Relaxed crystal structures

TiRh7 (Fm-3m), relaxed in r2SCAN:
{"group": "Fm-3m", "cell": {"a": 7.619}, "sites": [["Ti", "4a", 0, 0, 0], ["Rh", "4b", 0.5, 0.5, 0.5], ["Rh", "24d", 0, 0.25, 0.25]]}

TiRh2Be (Fm-3m), relaxed in r2SCAN:
{"group": "Fm-3m", "cell": {"a": 5.88}, "sites": [["Ti", "4a", 0, 0, 0], ["Rh", "8c", 0.25, 0.25, 0.25], ["Be", "4b", 0.5, 0.5, 0.5]]}

CaTi4Rh5 (P4/mmm), relaxed in r2SCAN:
{"group": "P4/mmm", "cell": {"a": 3.078, "c": 16.749}, "sites": [["Ca", "1a", 0, 0, 0], ["Ti", "2g", 0, 0, 0.2147], ["Ti", "2g", 0, 0, 0.4065], ["Rh", "1d", 0.5, 0.5, 0.5], ["Rh", "2h", 0.5, 0.5, 0.136], ["Rh", "2h", 0.5, 0.5, 0.3169]]}

CaSc2Ti2Rh5 (P4/mmm), relaxed in r2SCAN:
{"group": "P4/mmm", "cell": {"a": 3.125, "c": 16.965}, "sites": [["Ca", "1a", 0, 0, 0], ["Ti", "2g", 0, 0, 0.2089], ["Sc", "2g", 0, 0, 0.4028], ["Rh", "1d", 0.5, 0.5, 0.5], ["Rh", "2h", 0.5, 0.5, 0.1312], ["Rh", "2h", 0.5, 0.5, 0.3036]]}

TiRh4In3 (I4/mmm), relaxed in r2SCAN:
{"group": "I4/mmm", "cell": {"a": 4.309, "c": 13.783}, "sites": [["Ti", "2a", 0, 0, 0], ["Rh", "8g", 0, 0.5, 0.1195], ["In", "2b", 0, 0, 0.5], ["In", "4e", 0, 0, 0.2498]]}

TiRh4In3 (Im-3m), relaxed in r2SCAN:
{"group": "Im-3m", "cell": {"a": 6.348}, "sites": [["Ti", "2a", 0, 0, 0], ["In", "6b", 0, 0.5, 0.5], ["Rh", "8c", 0.25, 0.25, 0.25]]}

TiRh4CdIn2 (I4/mmm), relaxed in r2SCAN:
{"group": "I4/mmm", "cell": {"a": 6.33, "c": 6.343}, "sites": [["Ti", "2a", 0, 0, 0], ["Cd", "2b", 0, 0, 0.5], ["In", "4c", 0, 0.5, 0], ["Rh", "8f", 0.25, 0.25, 0.25]]}

Ti5VRh6 (Immm), relaxed in r2SCAN:
{"group": "Immm", "cell": {"a": 4.184, "b": 6.865, "c": 12.188}, "sites": [["Ti", "2a", 0, 0, 0], ["Ti", "4i", 0, 0, 0.3581], ["Ti", "4j", 0.5, 0, 0.1839], ["V", "2d", 0.5, 0, 0.5], ["Rh", "4h", 0, 0.2834, 0.5], ["Rh", "8l", 0, 0.2299, 0.1671]]}

Mg2TiRh3 (Cmmm), relaxed in r2SCAN:
{"group": "Cmmm", "cell": {"a": 4.351, "b": 13.027, "c": 6.191}, "sites": [["Mg", "2a", 0, 0, 0], ["Mg", "2d", 0, 0, 0.5], ["Mg", "4i", 0, 0.3333, 0], ["Ti", "4j", 0, 0.337, 0.5], ["Rh", "4l", 0, 0.5, 0.2559], ["Rh", "8n", 0, 0.17, 0.2614]]}

Mg2TiRh3 (P-3m1), relaxed in r2SCAN:
{"group": "P-3m1", "cell": {"a": 4.35, "c": 5.324}, "sites": [["Ti", "1a", 0, 0, 0], ["Mg", "2d", "1/3", "2/3", 0.6592], ["Rh", "1b", 0, 0, 0.5], ["Rh", "2d", "1/3", "2/3", 0.1573]]}
